Relaxed structures from a DFT study of SiMe3Cl adsorbed on bare anatase TiO2(101)

They can include metastable forms and reference structures, such as a clean host or a free molecule. Learned potentials proposed many of the starting structures, and made any amorphous part.

A slab (C3ClH9O96SiTi48), relaxed in r2SCAN+rVV10 with the first 36 atoms held:
158
Lattice="11.3252 0 0 0 10.2475 0 0 0 34" pbc="T T F"
O 3.773 1.525 5
O 7.548 1.525 5
O 11.323 1.525 5
O 1.885 6.649 5
O 5.661 6.649 5
O 9.436 6.649 5
O 1.886 3.627 5.66
O 5.661 3.627 5.66
O 9.436 3.627 5.66
O 3.773 8.751 5.66
O 7.548 8.751 5.66
O 11.323 8.751 5.66
Ti 3.774 3.12 5.878
Ti 7.549 3.12 5.878
Ti 11.324 3.12 5.878
Ti 1.886 8.243 5.878
Ti 5.661 8.243 5.878
Ti 9.436 8.243 5.878
Ti 3.773 0.345 6.408
Ti 7.548 0.345 6.408
Ti 11.323 0.345 6.408
O 3.773 5.083 6.402
O 7.548 5.083 6.402
O 11.323 5.083 6.402
Ti 1.885 5.469 6.408
Ti 5.66 5.469 6.408
Ti 9.435 5.469 6.408
O 1.886 10.207 6.402
O 5.661 10.207 6.402
O 9.436 10.207 6.402
O 3.773 2.171 7.378
O 7.549 2.171 7.378
O 11.324 2.171 7.378
O 1.886 7.295 7.378
O 5.661 7.295 7.378
O 9.436 7.295 7.378
O 11.323 10.165 8.45
O 1.886 5.038 8.453
O 5.661 5.039 8.452
O 9.436 5.038 8.453
O 3.774 10.165 8.451
O 7.548 10.165 8.451
Ti 3.774 1.67 9.321
Ti 7.548 1.67 9.321
Ti 11.323 1.672 9.32
Ti 1.887 6.789 9.321
Ti 5.661 6.792 9.322
Ti 9.435 6.79 9.321
O 1.886 2.07 9.371
O 5.661 2.071 9.37
O 9.436 2.07 9.37
O 3.773 7.192 9.371
O 7.548 7.192 9.371
O 11.323 7.191 9.371
O 3.773 3.564 9.947
O 7.548 3.564 9.947
O 11.323 3.565 9.947
O 1.886 8.688 9.939
O 5.661 8.688 9.941
O 9.436 8.688 9.939
Ti 1.886 3.949 9.997
Ti 9.435 3.949 9.996
Ti 5.661 3.951 9.993
Ti 3.773 9.074 9.989
Ti 7.549 9.074 9.989
Ti 11.324 9.072 9.986
O 3.773 0.609 10.844
O 7.549 0.609 10.844
O 11.323 0.61 10.843
O 1.888 5.73 10.846
O 5.661 5.732 10.845
O 9.434 5.73 10.845
O 1.884 3.523 11.968
O 5.661 3.528 11.964
O 9.438 3.523 11.968
O 3.773 8.652 11.958
O 7.549 8.652 11.957
O 11.323 8.652 11.951
Ti 3.773 0.189 12.81
Ti 7.548 0.189 12.81
Ti 11.323 0.194 12.803
Ti 1.888 5.305 12.814
Ti 5.661 5.309 12.816
Ti 9.434 5.305 12.814
O 1.885 0.577 12.861
O 5.661 0.577 12.859
O 9.436 0.577 12.861
O 3.773 5.695 12.862
O 7.548 5.694 12.862
O 11.323 5.694 12.857
O 3.774 2.067 13.441
O 7.548 2.067 13.441
O 1.887 7.19 13.43
O 5.661 7.192 13.432
O 9.435 7.191 13.429
O 11.323 2.063 13.457
Ti 1.887 2.466 13.503
Ti 5.66 2.469 13.49
Ti 9.434 2.466 13.503
Ti 3.773 7.592 13.481
Ti 7.549 7.592 13.481
Ti 11.323 7.585 13.467
O 3.775 9.347 14.347
O 7.546 9.347 14.347
O 11.324 9.343 14.337
O 1.885 4.225 14.357
O 5.661 4.225 14.356
O 9.436 4.225 14.357
O 5.66 1.978 15.436
O 3.776 7.098 15.429
O 7.546 7.098 15.429
O 11.322 7.097 15.414
O 1.905 1.974 15.451
O 9.416 1.975 15.452
Ti 11.323 8.945 16.349
Ti 1.885 3.808 16.399
Ti 5.661 3.808 16.401
Ti 9.437 3.807 16.399
O 3.773 4.2 16.398
O 7.548 4.2 16.398
O 11.323 4.202 16.388
Ti 3.774 8.933 16.387
Ti 7.548 8.934 16.386
O 1.888 9.326 16.372
O 5.66 9.32 16.382
O 9.433 9.327 16.371
Ti 5.66 1.03 16.937
Ti 3.772 6.156 16.932
Ti 7.55 6.157 16.932
Ti 11.323 6.162 16.919
Ti 1.891 1.029 16.965
Ti 9.43 1.028 16.966
O 11.323 0.534 17.107
O 3.779 0.521 17.163
O 7.542 0.522 17.161
O 1.883 5.657 17.154
O 5.661 5.654 17.158
O 9.438 5.657 17.154
O 1.877 2.647 17.815
O 5.661 2.632 17.808
O 9.445 2.647 17.816
O 3.763 7.761 17.802
O 7.559 7.762 17.802
O 11.323 7.773 17.782
H 1.643 9.448 18.981
H 9.672 9.443 18.959
H 9.791 0.913 19.545
H 1.493 0.92 19.554
C 1.534 10.113 19.845
C 9.757 10.104 19.829
H 11.314 7.249 20.408
H 8.863 9.958 20.438
H 2.418 9.981 20.47
Si 11.304 9.665 20.778
C 11.309 7.885 21.296
H 10.426 7.643 21.888
H 0.868 7.652 21.892
Cl 11.293 0.595 22.489

A slab (C3ClH9O96SiTi48), relaxed in r2SCAN+rVV10 with the first 36 atoms held:
158
Lattice="11.3252 0 0 0 10.2475 0 0 0 34" pbc="T T F"
O 3.773 1.525 5
O 7.548 1.525 5
O 11.323 1.525 5
O 1.885 6.649 5
O 5.661 6.649 5
O 9.436 6.649 5
O 1.886 3.627 5.66
O 5.661 3.627 5.66
O 9.436 3.627 5.66
O 3.773 8.751 5.66
O 7.548 8.751 5.66
O 11.323 8.751 5.66
Ti 3.774 3.12 5.878
Ti 7.549 3.12 5.878
Ti 11.324 3.12 5.878
Ti 1.886 8.243 5.878
Ti 5.661 8.243 5.878
Ti 9.436 8.243 5.878
Ti 3.773 0.345 6.408
Ti 7.548 0.345 6.408
Ti 11.323 0.345 6.408
O 3.773 5.083 6.402
O 7.548 5.083 6.402
O 11.323 5.083 6.402
Ti 1.885 5.469 6.408
Ti 5.66 5.469 6.408
Ti 9.435 5.469 6.408
O 1.886 10.207 6.402
O 5.661 10.207 6.402
O 9.436 10.207 6.402
O 3.773 2.171 7.378
O 7.549 2.171 7.378
O 11.324 2.171 7.378
O 1.886 7.295 7.378
O 5.661 7.295 7.378
O 9.436 7.295 7.378
O 7.548 10.165 8.449
O 1.886 5.037 8.456
O 5.66 5.039 8.452
O 9.436 5.039 8.452
O 3.774 10.165 8.451
O 11.323 10.165 8.45
Ti 3.773 1.67 9.321
Ti 7.548 1.671 9.32
Ti 11.324 1.671 9.32
Ti 1.886 6.785 9.321
Ti 5.661 6.792 9.322
Ti 9.436 6.792 9.321
O 1.886 2.07 9.371
O 5.661 2.071 9.37
O 9.436 2.071 9.37
O -0.001 7.191 9.371
O 3.773 7.191 9.371
O 7.548 7.192 9.37
O 3.773 3.564 9.948
O 7.548 3.565 9.947
O 11.324 3.564 9.948
O 1.886 8.688 9.938
O 5.66 8.688 9.94
O 9.436 8.688 9.939
Ti 1.886 3.947 10.004
Ti 5.66 3.951 9.992
Ti 9.436 3.951 9.992
Ti 0 9.072 9.987
Ti 3.772 9.073 9.989
Ti 7.548 9.074 9.987
O 0.001 0.61 10.844
O 3.771 0.61 10.844
O 7.548 0.608 10.842
O 1.887 5.728 10.848
O 5.661 5.732 10.845
O 9.435 5.732 10.845
O 1.885 3.518 11.978
O 5.657 3.528 11.963
O 9.44 3.527 11.963
O -0.001 8.652 11.952
O 3.772 8.652 11.955
O 7.548 8.652 11.956
Ti 0 0.192 12.805
Ti 3.772 0.19 12.809
Ti 7.547 0.189 12.809
Ti 1.887 5.297 12.815
Ti 5.661 5.31 12.815
Ti 9.435 5.31 12.814
O 1.885 0.575 12.869
O 5.66 0.577 12.858
O 9.436 0.578 12.857
O -0.001 5.693 12.858
O 3.772 5.692 12.862
O 7.548 5.695 12.862
O 7.547 2.069 13.43
O 1.886 7.191 13.426
O 5.661 7.191 13.43
O 9.436 7.191 13.43
O 3.773 2.064 13.452
O 11.323 2.062 13.458
Ti 1.886 2.461 13.527
Ti 5.661 2.469 13.487
Ti 9.435 2.467 13.487
Ti 0.001 7.587 13.469
Ti 3.77 7.59 13.476
Ti 7.548 7.593 13.479
O 3.777 9.344 14.344
O 7.548 9.347 14.346
O 11.319 9.343 14.339
O 1.884 4.224 14.363
O 5.661 4.225 14.355
O 9.438 4.226 14.355
O 5.673 1.979 15.432
O 9.409 1.978 15.431
O 0.005 7.098 15.417
O 3.771 7.097 15.423
O 7.546 7.097 15.429
O 1.896 1.972 15.477
Ti 1.887 3.799 16.4
Ti 5.659 3.806 16.398
Ti 9.437 3.808 16.393
O 3.774 4.198 16.398
O 7.548 4.198 16.397
O 11.322 4.197 16.4
Ti 0.006 8.943 16.358
Ti 3.771 8.937 16.377
Ti 7.548 8.926 16.39
O 1.886 9.332 16.369
O 5.664 9.317 16.376
O 9.432 9.321 16.373
Ti 5.664 1.026 16.928
Ti 9.426 1.022 16.927
Ti 0.002 6.162 16.922
Ti 3.77 6.159 16.927
Ti 7.548 6.151 16.928
Ti 1.889 1.024 17.02
O 3.788 0.526 17.141
O 11.309 0.54 17.108
O 7.544 0.515 17.168
O 1.884 5.658 17.155
O 5.661 5.65 17.159
O 9.437 5.65 17.156
O 5.662 2.627 17.807
O 9.44 2.631 17.806
O 1.883 2.663 17.833
O 3.772 7.763 17.794
O 7.555 7.753 17.805
O 11.314 7.769 17.785
H 10.133 9.339 19.242
H 9.318 0.674 19.503
H 11.315 2.818 19.569
Cl 1.852 10.192 19.582
C 9.931 10.137 19.959
C 0.165 2.479 20.591
Si 0.164 0.631 20.674
H 9.321 9.702 20.755
H 1.111 2.897 20.937
H 10.684 2.868 21.22
H 0.535 9.142 22.39
C 0.486 10.232 22.386
H 1.425 0.369 22.786
H 11.004 0.289 23.057

A slab (C3ClH9O96SiTi48), relaxed in r2SCAN+rVV10 with the first 36 atoms held:
158
Lattice="11.3252 0 0 0 10.2475 0 0 0 34" pbc="T T F"
O 3.773 1.525 5
O 7.548 1.525 5
O 11.323 1.525 5
O 1.885 6.649 5
O 5.661 6.649 5
O 9.436 6.649 5
O 1.886 3.627 5.66
O 5.661 3.627 5.66
O 9.436 3.627 5.66
O 3.773 8.751 5.66
O 7.548 8.751 5.66
O 11.323 8.751 5.66
Ti 3.774 3.12 5.878
Ti 7.549 3.12 5.878
Ti 11.324 3.12 5.878
Ti 1.886 8.243 5.878
Ti 5.661 8.243 5.878
Ti 9.436 8.243 5.878
Ti 3.773 0.345 6.408
Ti 7.548 0.345 6.408
Ti 11.323 0.345 6.408
O 3.773 5.083 6.402
O 7.548 5.083 6.402
O 11.323 5.083 6.402
Ti 1.885 5.469 6.408
Ti 5.66 5.469 6.408
Ti 9.435 5.469 6.408
O 1.886 10.207 6.402
O 5.661 10.207 6.402
O 9.436 10.207 6.402
O 3.773 2.171 7.378
O 7.549 2.171 7.378
O 11.324 2.171 7.378
O 1.886 7.295 7.378
O 5.661 7.295 7.378
O 9.436 7.295 7.378
O 3.773 10.169 8.45
O 7.548 10.167 8.446
O 1.887 5.033 8.468
O 5.658 5.038 8.452
O 9.439 5.039 8.451
O 11.323 10.167 8.453
Ti 0 1.67 9.319
Ti 3.774 1.674 9.319
Ti 7.549 1.674 9.318
Ti 1.884 6.775 9.314
Ti 5.659 6.794 9.321
Ti 9.436 6.795 9.32
O 1.887 2.074 9.373
O 5.661 2.074 9.369
O 9.438 2.073 9.369
O 0 7.189 9.374
O 3.769 7.189 9.374
O 7.548 7.193 9.368
O 1.885 8.688 9.93
O 5.658 8.69 9.934
O 9.437 8.69 9.935
O 0.001 3.564 9.956
O 3.772 3.564 9.96
O 7.549 3.566 9.951
Ti 1.886 3.936 10.034
Ti 5.661 3.954 9.995
Ti 9.439 3.951 9.993
Ti 0.004 9.072 9.993
Ti 3.766 9.072 9.986
Ti 7.548 9.074 9.983
O 0.012 0.616 10.847
O 3.764 0.618 10.844
O 7.548 0.612 10.836
O 5.661 5.735 10.842
O 9.433 5.735 10.843
O 1.879 5.726 10.857
O 3.764 8.666 11.943
O 7.549 8.662 11.947
O 1.887 3.514 12.023
O 5.653 3.535 11.967
O 9.455 3.531 11.96
O 0.002 8.661 11.954
Ti 0.001 0.202 12.807
Ti 3.778 0.208 12.8
Ti 7.55 0.202 12.8
O 9.441 0.591 12.848
Ti 1.879 5.29 12.794
Ti 5.657 5.32 12.814
Ti 9.432 5.322 12.807
O 1.889 0.594 12.899
O 5.66 0.594 12.852
O -0.001 5.694 12.87
O 3.764 5.699 12.853
O 7.545 5.698 12.861
O 7.551 2.084 13.41
O 1.881 7.2 13.426
O 5.659 7.204 13.402
O 9.433 7.2 13.414
O 0.004 2.065 13.501
O 3.776 2.066 13.496
Ti 5.665 2.482 13.495
Ti 9.436 2.477 13.486
Ti 0.003 7.594 13.48
Ti 3.761 7.591 13.455
Ti 7.544 7.603 13.47
Ti 1.889 2.438 13.629
O 9.425 4.237 14.345
O 3.781 9.352 14.325
O 7.548 9.36 14.331
O 11.32 9.355 14.333
O 5.634 4.247 14.359
O 1.889 4.255 14.397
O 5.74 2.011 15.432
O 9.387 1.997 15.427
O 3.797 7.12 15.39
O 7.54 7.114 15.418
O 11.301 7.124 15.424
O 1.903 2.05 15.599
Ti 1.863 3.839 16.317
Ti 3.807 8.977 16.331
O 9.428 9.341 16.343
Ti 5.65 3.823 16.405
Ti 9.428 3.839 16.372
O 7.54 4.218 16.391
O 11.308 4.247 16.361
Ti 7.559 8.935 16.383
Ti 11.298 8.968 16.357
O 5.68 9.329 16.357
O 1.882 9.415 16.351
O 3.756 4.189 16.454
Ti 5.689 1.051 16.924
Ti 9.418 1.06 16.932
Ti 3.769 6.194 16.9
Ti 7.538 6.168 16.92
Ti 11.319 6.195 16.946
O 3.826 0.586 17.015
O 11.282 0.552 17.13
O 1.891 5.713 17.063
O 5.653 5.671 17.148
O 9.421 5.678 17.142
O 7.559 0.519 17.188
Ti 1.886 0.896 17.207
O 3.769 7.799 17.749
O 5.661 2.644 17.811
O 9.452 2.671 17.794
O 7.555 7.771 17.794
O 11.32 7.817 17.78
O 1.665 2.785 17.99
H 10.851 4.952 19.044
Cl 2.116 0.073 19.328
H 1.109 5.799 19.305
Si 1.288 3.269 19.579
C 0.475 4.962 19.596
H 11.008 1.365 19.732
H 3.596 4.07 19.932
C 0.031 2.154 20.396
H 3.407 2.425 20.537
C 2.917 3.396 20.463
H 0.176 5.154 20.632
H 10.49 2.742 20.706
H 0.458 1.664 21.272
H 2.78 3.791 21.473

A slab (C3ClH9O96SiTi48), relaxed in r2SCAN+rVV10 with the first 36 atoms held:
158
Lattice="11.3252 0 0 0 10.2475 0 0 0 34" pbc="T T F"
O 3.773 1.525 5
O 7.548 1.525 5
O 11.323 1.525 5
O 1.885 6.649 5
O 5.661 6.649 5
O 9.436 6.649 5
O 1.886 3.627 5.66
O 5.661 3.627 5.66
O 9.436 3.627 5.66
O 3.773 8.751 5.66
O 7.548 8.751 5.66
O 11.323 8.751 5.66
Ti 3.774 3.12 5.878
Ti 7.549 3.12 5.878
Ti 11.324 3.12 5.878
Ti 1.886 8.243 5.878
Ti 5.661 8.243 5.878
Ti 9.436 8.243 5.878
Ti 3.773 0.345 6.408
Ti 7.548 0.345 6.408
Ti 11.323 0.345 6.408
O 3.773 5.083 6.402
O 7.548 5.083 6.402
O 11.323 5.083 6.402
Ti 1.885 5.469 6.408
Ti 5.66 5.469 6.408
Ti 9.435 5.469 6.408
O 1.886 10.207 6.402
O 5.661 10.207 6.402
O 9.436 10.207 6.402
O 3.773 2.171 7.378
O 7.549 2.171 7.378
O 11.324 2.171 7.378
O 1.886 7.295 7.378
O 5.661 7.295 7.378
O 9.436 7.295 7.378
O 3.773 10.168 8.45
O 7.549 10.168 8.45
O 11.323 10.166 8.448
O 1.887 5.037 8.453
O 5.661 5.034 8.467
O 9.434 5.037 8.453
Ti 3.777 1.671 9.319
Ti 7.545 1.671 9.319
Ti 11.323 1.683 9.308
Ti 1.893 6.792 9.321
Ti 5.661 6.755 9.314
Ti 9.429 6.792 9.321
O 1.884 2.071 9.372
O 5.661 2.07 9.379
O 9.437 2.071 9.371
O 3.775 7.187 9.372
O 7.547 7.188 9.372
O 11.323 7.191 9.366
O 11.323 3.564 9.948
O 1.886 8.687 9.934
O 5.661 8.691 9.931
O 9.435 8.687 9.934
O 3.772 3.563 9.955
O 7.55 3.563 9.955
Ti 1.889 3.952 9.996
Ti 9.432 3.952 9.996
Ti 3.785 9.069 9.986
Ti 7.536 9.069 9.986
Ti 11.323 9.061 9.971
Ti 5.661 3.934 10.067
O 3.779 0.614 10.845
O 7.542 0.614 10.845
O 11.323 0.611 10.839
O 1.884 5.733 10.846
O 9.438 5.733 10.845
O 5.661 5.734 10.857
O 3.773 8.661 11.946
O 7.549 8.661 11.946
O 11.323 8.657 11.95
O 1.889 3.53 11.97
O 5.661 3.525 12.004
O 9.432 3.53 11.97
Ti 3.781 0.204 12.797
Ti 7.54 0.204 12.798
Ti 11.323 0.232 12.751
Ti 1.901 5.314 12.816
Ti 5.661 5.255 12.817
Ti 9.42 5.314 12.816
O 1.883 0.588 12.86
O 5.661 0.577 12.9
O 9.438 0.588 12.86
O 3.775 5.692 12.861
O 7.546 5.692 12.861
O 11.323 5.702 12.861
O 11.323 2.076 13.434
O 1.886 7.193 13.428
O 5.661 7.204 13.409
O 9.435 7.193 13.428
Ti 11.323 7.57 13.44
O 3.772 2.068 13.468
O 7.549 2.068 13.468
Ti 1.894 2.477 13.499
Ti 9.427 2.477 13.499
Ti 3.792 7.592 13.464
Ti 7.529 7.592 13.465
Ti 5.661 2.428 13.693
O 3.761 9.349 14.331
O 7.56 9.349 14.331
O 11.323 9.362 14.336
O 1.893 4.238 14.361
O 5.66 4.25 14.393
O 9.428 4.239 14.361
O 1.873 2.003 15.446
O 9.449 2.004 15.445
O 3.791 7.11 15.406
O 7.53 7.11 15.407
O 11.323 7.124 15.438
O 5.661 2.01 15.537
Ti 11.323 9.039 16.221
Ti 3.798 8.973 16.342
Ti 7.523 8.973 16.342
Ti 1.915 3.822 16.404
Ti 5.661 3.762 16.415
Ti 9.406 3.822 16.404
O 3.765 4.207 16.427
O 7.556 4.207 16.427
O 11.323 4.255 16.371
O 1.873 9.336 16.358
O 9.448 9.335 16.359
O 5.66 9.37 16.361
Ti 1.9 1.047 16.946
Ti 9.421 1.047 16.944
Ti 11.323 6.11 16.88
Ti 3.798 6.189 16.919
Ti 7.523 6.19 16.92
O 11.322 0.516 17.137
O 3.74 0.555 17.114
O 7.581 0.554 17.113
O 5.661 5.69 17.141
O 1.877 5.682 17.162
O 9.445 5.682 17.163
Ti 5.66 0.977 17.364
O 1.859 2.653 17.817
O 9.461 2.652 17.817
O 3.766 7.793 17.769
O 7.555 7.794 17.769
O 5.66 2.718 17.895
O 0 7.81 17.856
Cl 5.656 0.09 19.439
H 2.429 8.836 19.398
H 8.899 8.771 19.439
H 1.397 0.041 19.516
H 9.891 0.002 19.533
Si 0.009 8.235 19.494
C 1.526 9.252 19.849
C 9.798 9.212 19.873
H 0.934 6.02 20.105
H 10.486 5.99 20.106
C 0.038 6.591 20.367
H 1.694 9.308 20.928
H 9.649 9.269 20.955
H 0.036 6.711 21.452

A slab (C3ClH9O96SiTi48), relaxed in r2SCAN+rVV10 with the first 36 atoms held:
158
Lattice="11.3252 0 0 0 10.2475 0 0 0 34" pbc="T T F"
O 3.773 1.525 5
O 7.548 1.525 5
O 11.323 1.525 5
O 1.885 6.649 5
O 5.661 6.649 5
O 9.436 6.649 5
O 1.886 3.627 5.66
O 5.661 3.627 5.66
O 9.436 3.627 5.66
O 3.773 8.751 5.66
O 7.548 8.751 5.66
O 11.323 8.751 5.66
Ti 3.774 3.12 5.878
Ti 7.549 3.12 5.878
Ti 11.324 3.12 5.878
Ti 1.886 8.243 5.878
Ti 5.661 8.243 5.878
Ti 9.436 8.243 5.878
Ti 3.773 0.345 6.408
Ti 7.548 0.345 6.408
Ti 11.323 0.345 6.408
O 3.773 5.083 6.402
O 7.548 5.083 6.402
O 11.323 5.083 6.402
Ti 1.885 5.469 6.408
Ti 5.66 5.469 6.408
Ti 9.435 5.469 6.408
O 1.886 10.207 6.402
O 5.661 10.207 6.402
O 9.436 10.207 6.402
O 3.773 2.171 7.378
O 7.549 2.171 7.378
O 11.324 2.171 7.378
O 1.886 7.295 7.378
O 5.661 7.295 7.378
O 9.436 7.295 7.378
O 5.66 5.042 8.448
O 1.886 5.043 8.454
O 9.436 5.043 8.451
O 3.772 10.163 8.453
O 7.549 10.163 8.451
O 11.323 10.16 8.464
Ti 11.322 1.64 9.312
Ti 3.774 1.671 9.32
Ti 7.552 1.671 9.32
Ti 1.884 6.802 9.313
Ti 5.662 6.796 9.32
Ti 9.437 6.794 9.32
O 1.885 2.069 9.372
O 5.661 2.069 9.369
O 9.439 2.067 9.373
O 0 7.192 9.377
O 3.772 7.194 9.371
O 7.548 7.194 9.371
O 0 3.567 9.94
O 3.772 3.564 9.941
O 7.55 3.565 9.938
O 1.887 8.687 9.947
O 5.66 8.689 9.946
O 9.436 8.688 9.949
Ti 1.877 3.941 9.985
Ti 5.662 3.949 9.984
Ti 9.445 3.947 9.991
Ti 3.773 9.075 9.994
Ti 7.55 9.076 9.993
Ti 11.322 9.058 10.052
O 3.772 0.611 10.846
O 7.549 0.611 10.842
O 1.879 5.74 10.849
O 5.66 5.734 10.84
O 9.443 5.738 10.846
O 0.004 0.611 10.852
O 1.888 3.541 11.966
O 5.659 3.533 11.952
O 9.437 3.537 11.953
O 0 8.647 11.994
O 3.764 8.654 11.963
O 7.554 8.657 11.961
Ti 11.316 0.143 12.803
Ti 3.782 0.193 12.809
Ti 7.555 0.195 12.812
Ti 5.662 5.321 12.802
Ti 9.438 5.324 12.805
Ti 1.88 5.352 12.772
O 1.887 0.579 12.869
O 5.661 0.578 12.854
O 9.439 0.573 12.858
O 0.001 5.703 12.894
O 3.77 5.706 12.861
O 7.549 5.704 12.864
O 0 2.079 13.42
O 3.772 2.068 13.444
O 7.551 2.074 13.419
O 5.661 7.202 13.412
Ti 1.871 2.449 13.459
Ti 5.664 2.474 13.472
Ti 9.449 2.469 13.473
O 1.889 7.194 13.469
O 9.433 7.194 13.461
Ti 3.779 7.597 13.491
Ti 7.55 7.602 13.489
Ti 11.319 7.558 13.659
O 5.652 4.231 14.341
O 9.441 4.226 14.34
O 1.89 4.244 14.363
O 3.785 9.353 14.35
O 7.553 9.362 14.351
O 11.323 9.375 14.372
O 1.851 2.018 15.436
O 5.686 1.985 15.416
O 9.441 1.987 15.416
O 3.825 7.108 15.441
O 7.502 7.124 15.429
O 11.312 7.134 15.521
Ti 1.863 3.929 16.256
Ti 5.659 3.813 16.376
Ti 9.437 3.843 16.359
O 0.012 4.211 16.412
O 3.771 4.207 16.384
O 7.537 4.205 16.371
Ti 3.802 8.939 16.382
Ti 7.565 8.941 16.398
Ti 11.303 8.901 16.381
O 5.671 9.327 16.399
O 9.438 9.34 16.401
O 1.895 9.355 16.363
Ti 1.871 0.974 16.853
Ti 5.675 1.038 16.912
Ti 9.446 1.063 16.928
Ti 7.539 6.167 16.925
Ti 3.798 6.171 16.954
O 3.779 0.544 17.091
O 7.554 0.544 17.149
O 0.011 0.573 17.146
O 1.906 5.679 17.093
O 9.403 5.69 17.062
O 5.66 5.642 17.184
Ti 11.301 6.14 17.311
O 5.644 2.638 17.793
O 9.429 2.667 17.782
O 3.766 7.781 17.808
O 7.559 7.767 17.803
O 1.967 2.606 17.889
O 0.026 7.875 17.863
H 4.114 4.29 19.357
Cl 11.201 5.412 19.457
Si 2.27 2.704 19.564
H 2.565 5.183 19.567
H 4.432 1.462 19.701
H 3.071 0.323 19.756
H 11.125 2.733 19.834
C 3.148 4.315 19.874
C 3.414 1.315 20.062
C 0.65 2.39 20.423
H 0.542 1.317 20.604
H 3.362 4.43 20.94
H 3.445 1.307 21.157
H 0.609 2.895 21.39
